Relaxed structures from a DFT study of the aqueous equilibrium [Bi(H2O)8]³⁺ + C6H4N3⁻ ⇌ [Bi(C6H5N3)(OH)(H2O)6]²⁺ + H2O; ligand, in any protonation state: benzotriazole

They can include metastable forms and fragments. Learned potentials proposed many of the starting structures.

A dissolved species (1 Bi, 6 C, 14 H, 3 N and 5 O atoms, charge +2, singlet), relaxed in B3LYP-D4 in a continuum of water:
29
pbc="F F F"
Bi 0.174 -1.924 -0.696
C 1.104 2.28 1.237
C 0.732 3.497 1.832
C -0.631 3.72 1.947
C -1.593 2.778 1.489
C -1.225 1.577 0.905
C 0.157 1.335 0.787
N 0.872 0.282 0.266
N 2.147 0.524 0.364
N 2.305 1.704 0.938
H 1.475 4.217 2.177
H -0.982 4.65 2.401
H -2.653 3.014 1.603
H -1.959 0.854 0.551
O 2.19 -1.091 -1.98
O -1.268 -1.636 1.354
O -1.797 -3.53 -0.781
O 0.432 -3.323 -2.814
O -1.171 -0.801 -1.874
H 3.248 2.066 1.096
H 2.746 -0.56 -1.378
H 2.754 -1.823 -2.283
H -1.634 -2.495 1.624
H -0.825 -1.279 2.143
H -2.414 -3.293 -1.494
H -1.521 -4.442 -0.975
H -0.43 -3.629 -3.144
H 0.824 -2.828 -3.553
H -1.057 0.155 -1.744

A dissolved species (1 Bi, 6 C, 18 H, 3 N and 7 O atoms, charge +2, singlet), relaxed in B3LYP-D4 in a continuum of water:
35
pbc="F F F"
Bi 1.735 0.112 0.639
C -2.344 0.481 -1.194
C -3.426 1.104 -1.856
C -4.539 0.32 -2.104
C -4.598 -1.052 -1.713
C -3.548 -1.675 -1.065
C -2.403 -0.887 -0.804
N -1.221 -1.184 -0.202
N -0.518 -0.066 -0.234
N -1.129 0.954 -0.811
H -3.38 2.153 -2.155
H -5.401 0.756 -2.614
H -5.505 -1.62 -1.937
H -3.594 -2.724 -0.766
O 1.154 -2.309 0.305
O 1.314 2.064 -0.896
O 3.641 1.869 1.054
O 1.164 -0.735 2.963
O 2.615 -0.501 -1.596
O 0.502 1.864 2.074
O 3.923 -1.225 1.224
H 1.324 -2.863 1.084
H 0.166 -2.28 0.184
H 0.327 2.007 -1.019
H 1.484 2.908 -0.448
H 3.292 2.732 1.333
H 4.232 1.59 1.772
H 0.497 -0.141 3.346
H 0.771 -1.623 2.988
H 2.333 -1.396 -1.853
H 2.285 0.09 -2.295
H 1.128 2.541 2.382
H -0.17 2.353 1.569
H 3.813 -1.688 2.072
H 4.076 -1.931 0.575

A dissolved species (1 Bi, 6 C, 18 H, 3 N and 7 O atoms, charge +2, singlet), relaxed in B3LYP-D4 in a continuum of water:
35
pbc="F F F"
Bi 0.653 0.396 1.791
C 0.043 -0.182 -3.146
C -0.717 -0.571 -4.261
C -1.808 -1.385 -3.995
C -2.14 -1.803 -2.676
C -1.387 -1.421 -1.578
C -0.277 -0.594 -1.833
N 0.652 -0.04 -0.99
N 1.487 0.665 -1.687
N 1.151 0.598 -2.975
H -0.462 -0.249 -5.272
H -2.437 -1.717 -4.824
H -3.013 -2.444 -2.535
H -1.633 -1.738 -0.563
O -0.418 -1.934 2.154
O 2.463 1.751 0.694
O -1.195 0.548 3.561
O 0.035 2.844 2.114
O -1.84 1.48 0.619
O 1.969 0.443 3.501
O 2.436 -1.272 1.207
H 1.704 1.097 -3.673
H 0.182 -2.64 1.86
H -0.597 -2.126 3.089
H 3.341 1.454 0.986
H 2.426 1.56 -0.272
H -1.053 -0.069 4.298
H -1.215 1.429 3.968
H -0.764 2.85 1.548
H 0.682 3.414 1.665
H -1.913 1.366 -0.341
H -2.664 1.118 0.979
H 1.526 0.889 4.242
H 2.205 -1.799 0.424
H 2.578 -1.917 1.921

A dissolved species (1 Bi, 6 C, 16 H, 3 N and 6 O atoms, charge +2, singlet), relaxed in B3LYP-D4 in a continuum of water:
32
pbc="F F F"
Bi 0.658 1.998 -0.348
C -1.02 -2.046 0.184
C -1.97 -3.091 0.132
C -1.583 -4.31 0.657
C -0.289 -4.512 1.227
C 0.652 -3.502 1.285
C 0.272 -2.248 0.751
N 0.943 -1.072 0.658
N 0.1 -0.24 0.073
N -1.079 -0.754 -0.23
H -2.959 -2.936 -0.303
H -2.283 -5.149 0.639
H -0.043 -5.499 1.626
H 1.641 -3.655 1.721
O -0.235 4.376 -1.173
O 2.404 1.131 1.265
O 0.074 1.577 -2.757
O 2.62 1.007 -1.605
O -1.781 1.83 -0.394
O -0.21 2.493 1.929
H 0.497 4.929 -1.493
H -0.633 4.887 -0.449
H 2.277 1.462 2.169
H 2.158 0.169 1.291
H -0.417 2.335 -3.12
H -0.526 0.816 -2.853
H 3.062 0.271 -1.148
H 2.342 0.654 -2.467
H -1.936 0.849 -0.45
H -2.149 2.213 -1.209
H 0.427 2.975 2.484
H -1.012 3.043 1.908

A dissolved species (1 Bi, 6 C, 14 H, 3 N and 5 O atoms, charge +2, singlet), relaxed in B3LYP-D4 in a continuum of water:
29
pbc="F F F"
Bi 0.184 -1.945 -0.691
C 1.09 2.272 1.209
C 0.705 3.485 1.803
C -0.66 3.69 1.925
C -1.612 2.733 1.476
C -1.231 1.536 0.893
C 0.153 1.314 0.767
N 0.879 0.267 0.248
N 2.151 0.524 0.34
N 2.297 1.709 0.907
H 1.44 4.216 2.142
H -1.021 4.616 2.379
H -2.675 2.955 1.597
H -1.957 0.801 0.547
O 2.153 -1.094 -2.024
O -1.223 -1.697 1.402
O -1.764 -3.576 -0.697
O 0.27 -3.364 -2.817
O -1.19 -0.823 -1.837
H 3.236 2.083 1.06
H 2.742 -0.578 -1.442
H 2.698 -1.817 -2.378
H -1.456 -2.57 1.759
H -0.814 -1.216 2.141
H -2.626 -3.127 -0.727
H -1.733 -4.122 -1.501
H -0.206 -2.916 -3.538
H 1.176 -3.486 -3.15
H -1.007 0.129 -1.791

A dissolved species (1 Bi, 6 C, 14 H, 3 N and 5 O atoms, charge +2, singlet), relaxed in B3LYP-D4 in a continuum of water:
29
pbc="F F F"
Bi 0.182 -1.927 -0.69
C 1.098 2.275 1.251
C 0.722 3.495 1.837
C -0.642 3.721 1.936
C -1.601 2.777 1.472
C -1.228 1.574 0.897
C 0.155 1.33 0.794
N 0.874 0.273 0.287
N 2.148 0.513 0.399
N 2.302 1.695 0.969
H 1.462 4.216 2.187
H -0.997 4.653 2.382
H -2.662 3.015 1.575
H -1.959 0.85 0.54
O 2.185 -1.074 -1.977
O -1.27 -1.645 1.352
O -1.797 -3.522 -0.79
O 0.435 -3.327 -2.808
O -1.154 -0.795 -1.87
H 3.243 2.056 1.136
H 2.766 -0.577 -1.37
H 2.726 -1.8 -2.329
H -1.639 -2.504 1.619
H -0.83 -1.291 2.143
H -2.411 -3.275 -1.503
H -1.522 -4.432 -0.996
H -0.431 -3.589 -3.164
H 0.872 -2.846 -3.532
H -1.029 0.16 -1.746

A dissolved species (1 Bi, 6 C, 18 H, 3 N and 7 O atoms, charge +2, singlet), relaxed in B3LYP-D4 in a continuum of water:
35
pbc="F F F"
Bi 0.643 0.378 1.791
C 0.056 -0.153 -3.168
C -0.684 -0.552 -4.294
C -1.768 -1.38 -4.043
C -2.112 -1.804 -2.728
C -1.379 -1.412 -1.62
C -0.276 -0.57 -1.86
N 0.635 -0.005 -1.005
N 1.471 0.709 -1.691
N 1.152 0.639 -2.983
H -0.42 -0.227 -5.301
H -2.381 -1.721 -4.88
H -2.978 -2.457 -2.598
H -1.634 -1.732 -0.608
O -0.432 -1.918 2.256
O 2.475 1.714 0.706
O -1.154 0.626 3.613
O 0.046 2.851 2.042
O -1.886 1.388 0.68
O 1.983 0.425 3.481
O 2.386 -1.318 1.179
H 1.709 1.144 -3.673
H 0.187 -2.644 2.073
H -0.703 -2.039 3.181
H 3.348 1.387 0.981
H 2.424 1.552 -0.264
H -0.976 0.055 4.379
H -1.158 1.531 3.967
H -0.773 2.846 1.507
H 0.68 3.397 1.549
H -2.004 1.215 -0.267
H -2.687 1.038 1.1
H 1.541 0.842 4.239
H 2.152 -1.824 0.382
H 2.518 -1.981 1.878

A dissolved species with 12 outer waters (1 Bi, 6 C, 38 H, 3 N and 17 O atoms, charge +2, singlet), relaxed in B3LYP-D4 in a continuum of water:
65
pbc="F F F"
Bi -0.292 -1.308 0.744
C 0.691 3.135 1.948
C 0.395 4.493 2.147
C -0.93 4.859 1.967
C -1.93 3.914 1.602
C -1.636 2.574 1.402
C -0.293 2.192 1.578
N 0.349 0.982 1.469
N 1.608 1.128 1.747
N 1.837 2.397 2.035
H 1.165 5.212 2.431
H -1.221 5.902 2.111
H -2.959 4.261 1.479
H -2.398 1.848 1.121
O 1.398 -0.279 -0.89
O -1.554 -0.728 2.758
O -2.072 -3.128 1.036
O -0.089 -2.955 -1.249
O -1.87 -0.352 -0.296
H 2.82 2.678 2.187
H 2.255 0.12 -0.597
H 1.6 -0.832 -1.687
H -1.989 -1.491 3.215
H -1.05 -0.22 3.445
H -2.797 -2.927 0.394
H -1.657 -3.981 0.743
H -0.896 -2.939 -1.838
H 0.639 -2.703 -1.865
H -1.513 0.276 -0.97
O 4.618 2.419 1.829
H 5.128 3.207 1.58
H 5.15 1.982 2.513
O -0.758 -0.639 -4.089
H -0.911 -0.292 -4.981
H -0.745 0.147 -3.489
O 1.553 -1.814 -3.083
H 0.839 -1.429 -3.64
H 2.301 -2.066 -3.674
O -0.686 -5.262 0.075
H -0.001 -5.578 0.684
H -0.25 -4.57 -0.475
O -3.749 -2.088 -0.855
H -3.144 -1.308 -0.684
H -4.656 -1.777 -0.715
O -2.857 -2.95 3.64
H -2.359 -3.556 4.21
H -2.647 -3.228 2.717
O -2.139 -2.807 -2.992
H -2.867 -2.521 -2.399
H -1.802 -1.991 -3.426
O -0.222 0.698 4.657
H 0.736 0.563 4.582
H -0.346 1.643 4.476
O -0.55 1.228 -2.117
H -0.561 2.205 -1.987
H 0.266 0.891 -1.683
O -0.661 3.947 -1.688
H 0.217 4.357 -1.641
H -1.035 4.072 -0.8
O 3.637 -2.531 -4.726
H 3.813 -3.485 -4.718
H 4.484 -2.125 -4.481
O 3.849 0.871 -0.443
H 4.152 1.35 0.358
H 4.595 0.31 -0.703

A dissolved species with 12 outer waters (1 Bi, 6 C, 42 H, 3 N and 19 O atoms, charge +2, singlet), relaxed in B3LYP-D4 in a continuum of water:
71
pbc="F F F"
Bi 0.165 0.671 0.89
C -0.669 -0.126 -3.935
C -1.327 -0.769 -4.998
C -2.412 -1.56 -4.651
C -2.838 -1.712 -3.302
C -2.189 -1.078 -2.255
C -1.083 -0.274 -2.592
N -0.228 0.47 -1.821
N 0.648 1.04 -2.595
N 0.41 0.705 -3.858
H -1 -0.65 -6.032
H -2.961 -2.085 -5.437
H -3.701 -2.347 -3.094
H -2.508 -1.191 -1.219
O -0.921 -1.549 0.9
O 1.718 2.278 -0.32
O -1.343 0.395 2.985
O 0.26 3 2.128
O -2.313 1.806 0.077
O 1.757 0.354 2.444
O 1.887 -0.716 -0.13
H 1.022 1.073 -4.619
H -0.578 -2.236 0.27
H -0.891 -1.949 1.802
H 2.607 2.101 0.084
H 1.749 1.99 -1.256
H -1.159 -0.483 3.396
H -1.187 1.096 3.672
H -0.428 3.592 1.724
H 1.115 3.407 1.917
H -2.592 1.545 -0.814
H -3.008 1.473 0.696
H 1.517 0.876 3.227
H 1.705 -1.012 -1.051
H 2.077 -1.565 0.346
O -3.837 1.035 2.181
H -4.528 0.358 2.232
H -3.013 0.631 2.553
O -0.719 -2.198 3.546
H 0.263 -2.295 3.646
H -1.134 -2.893 4.076
O 1.961 -2.113 3.368
H 2.6 -2.152 4.095
H 1.947 -1.158 3.046
O 1.673 -2.156 -2.457
H 1.632 -1.985 -3.409
H 2.535 -2.605 -2.276
O 2.317 -3.201 0.906
H 2.21 -2.971 1.861
H 1.454 -3.528 0.585
O 3.875 -3.397 -1.414
H 4.673 -2.848 -1.381
H 3.488 -3.339 -0.512
O -1.866 4.269 1.084
H -2.101 3.483 0.531
H -1.853 5.035 0.491
O 0.017 -3.466 -0.737
H 0.501 -3.058 -1.495
H -0.633 -4.073 -1.12
O 2.024 1.652 -5.91
H 2.056 2.62 -5.981
H 2.953 1.383 -5.827
O -1.011 2.564 4.562
H -1.868 2.959 4.272
H -0.386 2.867 3.869
O 3.81 1.661 1.28
H 4.46 1.023 0.95
H 3.136 1.117 1.775
O -3.348 3.552 3.385
H -2.902 3.956 2.61
H -3.687 2.701 3.033

A dissolved species (1 Bi, 18 H and 9 O atoms, charge +3, singlet), relaxed in B3LYP-D4 in a continuum of water:
28
pbc="F F F"
Bi -0.045 0.027 -0.054
O 2.483 0.232 -0.275
O 1.082 -2.082 -1.102
O 0.552 1.576 1.872
O -1.827 -0.221 1.81
O 0.621 2.352 -0.986
O -2.038 1.52 -0.432
O 0.797 -1.615 1.716
O -0.062 0.143 -2.585
O -1.875 -1.576 -0.779
H 2.908 0.5 0.556
H 2.817 -0.662 -0.464
H 0.843 -2.192 -2.037
H 0.82 -2.912 -0.67
H 1.271 2.187 1.641
H 0.86 1.097 2.659
H -1.759 0.502 2.455
H -1.715 -1.035 2.328
H 0.25 3.086 -0.469
H 1.585 2.469 -0.944
H -2.878 1.043 -0.33
H -2.056 1.891 -1.33
H 0.697 -1.27 2.619
H 1.747 -1.791 1.613
H -0.874 -0.235 -2.963
H -0.064 1.082 -2.84
H -1.553 -2.486 -0.886
H -2.588 -1.629 -0.121

A dissolved species (1 Bi, 14 H and 7 O atoms, charge +3, singlet), relaxed in B3LYP-D4 in a continuum of water:
22
pbc="F F F"
Bi 0.054 -0.076 0.018
O 0.278 -0.631 2.405
O -1.73 1.276 1.022
O 2.506 -0.59 0.342
O 0.571 -2.035 -1.469
O -1.883 -1.584 0.166
O -1.152 0.771 -1.967
O 1.065 2.181 0.009
H 1.085 -0.268 2.811
H -0.462 -0.308 2.95
H -1.39 1.952 1.635
H -2.241 1.764 0.352
H 2.936 -0.003 0.988
H 3.024 -0.496 -0.476
H 1.458 -2 -1.865
H -0.045 -2.135 -2.215
H -2.447 -1.426 0.943
H -1.64 -2.525 0.199
H -1.852 0.16 -2.257
H -0.572 0.886 -2.74
H 1.927 2.227 -0.44
H 0.509 2.861 -0.41

A dissolved species (1 Bi, 18 H and 9 O atoms, charge +3, singlet), relaxed in B3LYP-D4 in a continuum of water:
28
pbc="F F F"
Bi -0.006 -0.017 0.039
O -0.098 0.983 2.372
O 1.729 -1.401 1.273
O -0.728 2.477 0.017
O -1.237 -1.604 1.683
O -0.455 0.711 -2.353
O -2.534 0.181 -0.048
O -0.651 -2.211 -1.045
O 1.794 -0.898 -1.613
O 2.06 1.472 0.182
H -0.034 1.951 2.313
H 0.651 0.704 2.924
H 2.504 -0.862 1.504
H 1.384 -1.731 2.12
H -1.694 2.542 -0.072
H -0.369 2.964 -0.742
H -1.062 -1.401 2.617
H -0.979 -2.533 1.566
H -0.537 -0.046 -2.957
H -1.293 1.197 -2.434
H -2.897 0.143 -0.949
H -2.894 -0.594 0.418
H -1.582 -2.235 -1.324
H -0.128 -2.321 -1.857
H 2.603 -1.181 -1.156
H 2.082 -0.22 -2.247
H 2.525 1.545 -0.668
H 1.845 2.385 0.436

A dissolved species (1 Bi, 18 H and 9 O atoms, charge +3, singlet), relaxed in B3LYP-D4 in a continuum of water:
28
pbc="F F F"
Bi -0.023 -0.028 0.007
O -2.394 0.932 -0.429
O -1.226 -1.292 -1.823
O 1.53 -0.42 1.967
O -0.096 1.545 -1.997
O -0.427 1.917 1.588
O 1.832 -0.943 -1.483
O 1.997 1.628 0.102
O -1.554 -0.977 1.796
O 0.229 -2.583 0.279
H -2.982 0.83 0.337
H -2.385 1.884 -0.62
H -2.143 -0.973 -1.869
H -1.284 -2.236 -1.6
H 2.296 0.162 1.815
H 1.888 -1.323 1.998
H 0.789 1.705 -2.364
H -0.618 1.178 -2.73
H -1.354 1.957 1.875
H 0.094 1.84 2.405
H 2.717 -0.769 -1.119
H 1.824 -0.503 -2.35
H 1.708 2.553 0.171
H 2.546 1.59 -0.698
H -2.195 -1.615 1.44
H -2.089 -0.288 2.223
H 0.259 -2.881 1.203
H 1.06 -2.887 -0.121

A dissolved species with 12 outer waters (1 Bi, 42 H and 21 O atoms, charge +3, singlet), relaxed in B3LYP-D4 in a continuum of water:
64
pbc="F F F"
Bi -0.331 -0.451 0.137
O -0.336 0.389 2.435
O 1.657 -1.706 0.998
O -1.156 2.016 -0.107
O -1.181 -2.272 1.926
O -1.35 0.167 -2.274
O -2.806 -0.348 0.576
O -0.977 -2.74 -0.941
O 1.339 -1.067 -1.895
O 1.705 1.039 0.24
H -0.451 1.371 2.484
H 0.547 0.195 2.843
H 1.967 -1.216 1.797
H 1.442 -2.614 1.325
H -0.962 2.543 0.704
H -0.667 2.428 -0.857
H -1.208 -1.78 2.762
H -0.509 -2.985 2.052
H -1.288 -0.588 -2.899
H -2.292 0.41 -2.195
H -3.262 0.251 -0.062
H -3.208 -1.237 0.463
H -1.894 -2.951 -0.65
H -0.998 -2.643 -1.921
H 2.027 -1.589 -1.452
H 1.788 -0.236 -2.189
H 2.044 1.27 -0.654
H 1.733 1.87 0.768
O -3.591 1.525 -1.232
H -2.849 2.019 -0.815
H -4.37 2.099 -1.197
O 0.8 -4.131 1.891
H 0.691 -4.677 1.069
H 1.227 -4.689 2.559
O 2.144 -0.276 3.296
H 2.779 0.475 3.379
H 2.232 -0.791 4.113
O -3.317 -3.053 0.446
H -2.725 -3.045 1.23
H -4.005 -3.716 0.609
O 3.817 1.912 3.453
H 4.704 1.774 3.082
H 3.97 2.248 4.351
O 0.389 -5.123 -0.57
H -0.245 -5.848 -0.677
H -0.122 -4.302 -0.769
O -0.522 3.084 2.3
H -0.96 3.714 2.891
H 0.434 3.333 2.247
O -0.062 2.572 -2.573
H -0.555 1.73 -2.704
H -0.462 3.236 -3.182
O 2.097 3.281 1.81
H 2.766 2.901 2.429
H 2.516 4.049 1.394
O -1.134 4.498 -4.231
H -1.423 4.152 -5.091
H -1.931 4.903 -3.854
O -0.541 -2.101 -3.554
H -0.424 -2.574 -4.391
H 0.351 -1.848 -3.225
O 2.325 1.412 -2.394
H 1.539 1.975 -2.622
H 3.087 1.753 -2.885

A dissolved species with 12 outer waters (1 Bi, 38 H and 19 O atoms, charge +3, singlet), relaxed in B3LYP-D4 in a continuum of water:
58
pbc="F F F"
Bi -0.058 -0.122 -0.051
O 0.503 -1.038 2.103
O -1.695 1.388 1.087
O 2.523 -0.213 -0.152
O 0.462 -2.24 -1.206
O -2.02 -1.533 0.235
O -1.186 0.654 -2.128
O 0.864 2.322 -0.234
H 1.36 -0.635 2.394
H -0.171 -0.826 2.818
H -1.314 1.792 1.916
H -1.85 2.132 0.455
H 2.839 -0.051 0.771
H 2.864 -1.096 -0.425
H 1.424 -2.43 -1.32
H 0.022 -2.36 -2.099
H -2.615 -1.229 0.973
H -1.736 -2.469 0.437
H -1.902 0.011 -2.362
H -0.498 0.627 -2.858
H 1.518 2.31 -0.973
H 0.101 2.863 -0.535
O 1.799 2.756 2.29
H 1.523 2.719 1.339
H 2.285 3.586 2.403
O -0.95 -3.965 0.445
H -0.507 -4.144 1.289
H -0.262 -3.555 -0.126
O -1.256 -0.357 3.975
H -2.121 -0.446 3.522
H -1.062 0.606 3.928
O -2.987 -1.35 -2.335
H -2.849 -1.511 -1.372
H -3.944 -1.314 -2.484
O 0.8 0.682 -3.896
H 1.551 0.994 -3.336
H 1.056 -0.205 -4.195
O -0.639 2.298 3.381
H -1.034 3.085 3.786
H 0.277 2.556 3.105
O -0.843 -2.611 -3.495
H -0.513 -2.062 -4.223
H -1.699 -2.201 -3.231
O -1.661 3.109 -1.012
H -1.675 2.353 -1.641
H -2.216 3.809 -1.388
O -3.438 -0.379 2.183
H -4.404 -0.311 2.202
H -3.096 0.46 1.799
O 3.158 -2.645 -1.217
H 3.687 -2.631 -2.031
H 3.48 -3.408 -0.709
O 2.848 0.273 2.491
H 3.584 0.131 3.105
H 2.597 1.229 2.548
O 2.681 1.629 -2.132
H 2.862 0.931 -1.457
H 3.535 2.03 -2.357

A dissolved species (1 Bi, 6 C, 18 H, 3 N and 7 O atoms, charge +2, singlet), relaxed in B3LYP-D4 in a continuum of water:
35
pbc="F F F"
Bi -1.006 -0.095 1.555
C 1.483 -0.487 -2.158
C 2.319 -1.105 -3.116
C 2.686 -0.34 -4.208
C 2.248 1.01 -4.367
C 1.432 1.628 -3.438
C 1.048 0.859 -2.316
N 0.267 1.156 -1.244
N 0.248 0.06 -0.506
N 0.947 -0.948 -0.997
H 2.654 -2.136 -2.995
H 3.331 -0.773 -4.976
H 2.572 1.564 -5.252
H 1.097 2.66 -3.559
O -3.003 -0.884 0.323
O -0.505 -2.421 0.717
O 0.356 1.956 2.215
O -2.766 1.179 3.03
O -1.909 -1.766 3.385
O 1.207 -0.759 2.669
O -1.863 1.858 0.224
H -3.301 -0.231 -0.334
H -2.819 -1.698 -0.178
H -0.068 -2.956 1.399
H 0.187 -2.235 0.026
H 1.238 1.695 2.528
H 0.512 2.549 1.461
H -2.439 2.049 3.313
H -2.943 0.695 3.854
H -1.576 -2.667 3.243
H -1.613 -1.527 4.279
H 1.103 -1.603 3.141
H 1.895 -0.929 2.003
H -1.866 2.679 0.743
H -1.151 1.962 -0.464

A dissolved species (1 Bi, 6 C, 14 H, 3 N and 5 O atoms, charge +2, singlet), relaxed in B3LYP-D4 in a continuum of water:
29
pbc="F F F"
Bi 2.294 -0.083 0.68
C -1.897 0.182 -1.513
C -2.887 -0.063 -2.48
C -4.089 0.601 -2.295
C -4.312 1.479 -1.195
C -3.338 1.72 -0.243
C -2.108 1.052 -0.415
N -0.96 1.069 0.331
N -0.103 0.284 -0.241
N -0.622 -0.259 -1.338
H -2.714 -0.736 -3.321
H -4.896 0.449 -3.015
H -5.283 1.972 -1.109
H -3.501 2.391 0.601
O 1.507 -1.705 1.775
O 3.758 0.316 2.679
O 1.892 -1.556 -1.367
O 4.258 -1.627 0.502
O 1.026 1.483 2.133
H 2.588 -1.454 -2.039
H 0.599 -1.519 2.067
H 0.914 1.149 3.039
H 3.657 1.223 3.016
H 4.74 -1.719 1.342
H 3.51 -0.261 3.422
H -0.045 -0.91 -1.879
H 0.116 1.555 1.748
H 1.891 -2.501 -1.136
H 4.004 -2.531 0.248

A dissolved species (1 Bi, 6 C, 18 H, 3 N and 7 O atoms, charge +2, singlet), relaxed in B3LYP-D4 in a continuum of water:
35
pbc="F F F"
Bi 1.357 1.671 0.229
C -1.509 -2.36 -0.226
C -1.896 -3.707 -0.119
C -3.227 -3.979 -0.396
C -4.149 -2.96 -0.767
C -3.766 -1.633 -0.873
C -2.417 -1.338 -0.595
N -1.726 -0.151 -0.604
N -0.497 -0.398 -0.275
N -0.333 -1.696 -0.042
H -1.189 -4.487 0.166
H -3.585 -5.009 -0.328
H -5.185 -3.239 -0.972
H -4.468 -0.847 -1.157
O 3.852 1.795 -0.259
O 1.525 3.822 0.189
O -0.781 2.417 -0.835
O 2.38 -1.064 0.495
O -0.303 1.807 2.159
O 1.62 1.498 -2.286
O 2.646 1.654 2.437
H 0.606 -2.011 0.23
H 4.022 2.131 -1.155
H 4.242 0.904 -0.244
H 2.407 4.096 0.49
H -1.195 3.135 -0.329
H -1.423 1.662 -0.82
H 3.061 -1.261 -0.168
H 2.834 -1.158 1.348
H -0.269 2.679 2.589
H -1.216 1.72 1.838
H 0.765 1.329 -2.717
H 2.192 0.756 -2.546
H 3.472 2.162 2.369
H 2.155 2.059 3.171

A dissolved species (1 Bi, 6 C, 16 H, 3 N and 6 O atoms, charge +2, singlet), relaxed in B3LYP-D4 in a continuum of water:
32
pbc="F F F"
Bi 0.892 1.721 0.921
C -0.656 -1.429 -1.743
C -0.892 -2.125 -2.951
C -1.69 -3.251 -2.873
C -2.251 -3.698 -1.637
C -2.03 -3.029 -0.448
C -1.216 -1.874 -0.511
N -0.814 -1.004 0.451
N -0.066 -0.115 -0.178
N 0.064 -0.309 -1.478
H -0.463 -1.784 -3.894
H -1.902 -3.823 -3.779
H -2.872 -4.597 -1.641
H -2.458 -3.37 0.496
O 0.93 2.257 -1.559
O 3.098 0.739 -0.03
O -1.24 2.797 0.309
O 0.866 3.256 3.083
O -0.859 0.85 2.372
O 1.986 0.09 2.456
H 0.702 1.366 -1.933
H 1.836 2.444 -1.857
H 3.727 1.445 -0.251
H 2.948 0.265 -0.866
H -1.724 3.145 1.077
H -1.122 3.549 -0.296
H 1.469 4.012 2.988
H 1.188 2.779 3.866
H -0.552 0.68 3.279
H -1.069 -0.036 1.968
H 1.423 -0.669 2.687
H 2.747 -0.281 1.974

A dissolved species with 12 outer waters (1 Bi, 6 C, 38 H, 3 N and 17 O atoms, charge +2, singlet), relaxed in B3LYP-D4 in a continuum of water:
65
pbc="F F F"
Bi 0.6 0.706 -0.521
C -3.635 0.854 -2.736
C -4.674 0.423 -3.578
C -5.824 1.197 -3.565
C -5.949 2.358 -2.751
C -4.925 2.783 -1.922
C -3.748 2.007 -1.921
N -2.573 2.147 -1.229
N -1.791 1.173 -1.573
N -2.386 0.387 -2.464
H -4.577 -0.467 -4.201
H -6.665 0.91 -4.2
H -6.882 2.925 -2.788
H -5.014 3.672 -1.295
O -0.51 -0.663 0.673
O 1.912 1.2 1.521
O 0.038 -0.887 -2.363
O 2.407 -0.939 -0.541
O -0.699 2.537 0.735
H 0.582 -0.567 -3.14
H -0.989 -0.173 1.379
H -1.036 2.089 1.554
H 1.834 2.179 1.676
H 2.852 -1.191 0.326
H 1.504 0.76 2.318
H -1.855 -0.42 -2.808
H -1.498 2.72 0.184
H 0.372 -1.795 -2.16
H 2.089 -1.804 -0.913
O -2.107 -2.602 -0.287
H -2.142 -2.536 -1.253
H -1.552 -1.83 0.001
O 1.628 0.044 -4.294
H 2.444 0.204 -3.756
H 1.358 0.917 -4.618
O 4.312 0.554 2.825
H 5.154 0.938 2.539
H 3.621 0.944 2.247
O -1.416 0.951 2.787
H -2.196 0.949 3.361
H -0.646 0.674 3.339
O 3.112 0.464 5.299
H 3.671 0.587 4.496
H 3.116 1.324 5.746
O 0.816 -2.424 2.244
H 0.57 -3.289 1.86
H 0.375 -1.777 1.635
O 3.452 -1.879 1.694
H 3.796 -1.13 2.225
H 2.554 -2.093 2.047
O 1.286 -3.172 -1.552
H 1.74 -3.779 -2.156
H 0.827 -3.73 -0.872
O 0.926 -0.009 3.739
H 1.64 0.147 4.406
H 0.936 -0.963 3.534
O 1.522 3.87 1.628
H 0.613 3.67 1.312
H 1.407 4.294 2.492
O -0.153 -4.372 0.409
H -0.41 -5.306 0.373
H -0.965 -3.852 0.171
O 3.759 0.351 -2.607
H 4.571 -0.104 -2.877
H 3.42 -0.157 -1.835

A dissolved species with 12 outer waters (1 Bi, 6 C, 42 H, 3 N and 19 O atoms, charge +2, singlet), relaxed in B3LYP-D4 in a continuum of water:
71
pbc="F F F"
Bi 0.118 0.283 0.478
C -2.789 -3.683 0.791
C -3.102 -5.044 0.953
C -4.425 -5.393 0.727
C -5.409 -4.435 0.354
C -5.099 -3.094 0.195
C -3.759 -2.721 0.419
N -3.132 -1.502 0.345
N -1.883 -1.677 0.646
N -1.643 -2.955 0.914
H -2.346 -5.776 1.239
H -4.725 -6.438 0.838
H -6.434 -4.774 0.192
H -5.849 -2.355 -0.091
O 2.524 0.238 -0.198
O 0.3 2.374 -0.231
O -2.102 0.852 -0.716
O 1.012 -2.309 1.096
O -1.621 1.238 2.259
O 0.06 -0.802 -1.705
O 1.44 0.786 2.62
H -0.662 -3.204 1.112
H 2.667 0.686 -1.076
H 2.805 -0.701 -0.34
H 1.085 2.832 0.145
H -2.433 1.7 -0.38
H -2.766 0.179 -0.434
H 1.738 -2.484 0.459
H 1.439 -2.211 1.981
H -1.864 2.111 1.859
H -2.434 0.709 2.254
H -0.431 -0.306 -2.409
H 0.927 -1.026 -2.125
H 2.327 1.176 2.432
H 0.981 1.406 3.252
O 2.888 1.326 -2.643
H 3.673 1.865 -2.821
H 2.1 1.9 -2.823
O 0.523 2.628 -2.829
H 0.429 3.557 -3.085
H 0.388 2.587 -1.83
O 0.342 4.677 2.715
H 1.112 4.453 2.146
H -0.431 4.483 2.143
O 3.828 1.696 1.67
H 4.721 1.467 1.966
H 3.598 1.089 0.926
O 0.023 2.399 4.234
H 0.151 3.264 3.769
H -0.764 2.015 3.799
O 3.039 -2.379 -0.804
H 3.925 -2.768 -0.761
H 2.847 -2.213 -1.756
O 2.369 3.881 0.959
H 2.847 4.531 0.423
H 3.041 3.217 1.24
O 2.32 -1.318 -3.202
H 1.781 -1.367 -4.029
H 2.637 -0.389 -3.15
O -0.907 0.582 -3.832
H -1.846 0.788 -3.948
H -0.466 1.429 -3.56
O 0.629 -1.142 -5.366
H 0 -0.535 -4.911
H 0.111 -1.935 -5.575
O -1.648 3.648 1.018
H -2.276 4.103 0.438
H -0.941 3.248 0.428
O 2.081 -1.711 3.542
H 1.531 -1.982 4.293
H 1.831 -0.774 3.358
